Relaxed structures: P-3m1 TiTe2(0001) on P-3m1 NiTe2(0001)

1 cell of TiTe2(0001) on 1 of NiTe2(0001), with [1-210] along [11-20]; the film is strained by +1.8% and +1.8% in the plane and −1.8% along its normal. The learned potential PET-MAD placed the film on the substrate, for up to three pairs of terminations. DFT then relaxed up to 6 Å on each side of the interface, with the rest of the substrate held and the rest of the film rigid, and the same atoms of each slab alone.

The interface (3 Ni, 10 Te and 2 Ti atoms), relaxed in r2SCAN+rVV10:
15
Lattice="3.849 0 0 -1.9245 3.3334 0 0 0 40.32" pbc="T T F"
Te 1.924 1.106 7.192
Ni 1.925 3.326 8.519
Te -0.001 2.217 9.798
Te 1.924 1.111 12.532
Ni 0 0 13.834
Te 0 2.222 15.136
Te 1.953 1.105 17.86
Ni -1.9 3.329 19.151
Te 0.028 2.216 20.435
Te 1.954 1.111 23.374
Ti 0.024 0.006 25.047
Te 0.02 2.228 26.695
Te 1.941 1.125 29.885
Ti 0.025 0.004 31.562
Te 0.019 2.236 33.245

The slab of P-3m1 NiTe2(0001) alone (3 Ni and 6 Te atoms), relaxed in r2SCAN+rVV10:
9
Lattice="3.849 0 0 -1.9245 3.3334 0 0 0 26.88" pbc="T T F"
Te 1.924 1.106 6.798
Ni 1.925 3.326 8.125
Te -0.001 2.217 9.403
Te 1.924 1.111 12.137
Ni 0 0 13.44
Te 0 2.222 14.742
Te 1.924 1.113 17.476
Ni -1.924 3.333 18.758
Te 0 2.225 20.082

The strained slab of P-3m1 TiTe2(0001) alone (4 Te and 2 Ti atoms), relaxed in r2SCAN+rVV10:
6
Lattice="3.849 0 0 -1.9245 3.3334 0 0 0 23.04" pbc="T T F"
Te 1.959 1.11 6.547
Ti 0.028 0.009 8.228
Te 0.025 2.226 9.888
Te 1.952 1.127 13.049
Ti 0.036 0.006 14.726
Te 0.03 2.238 16.409
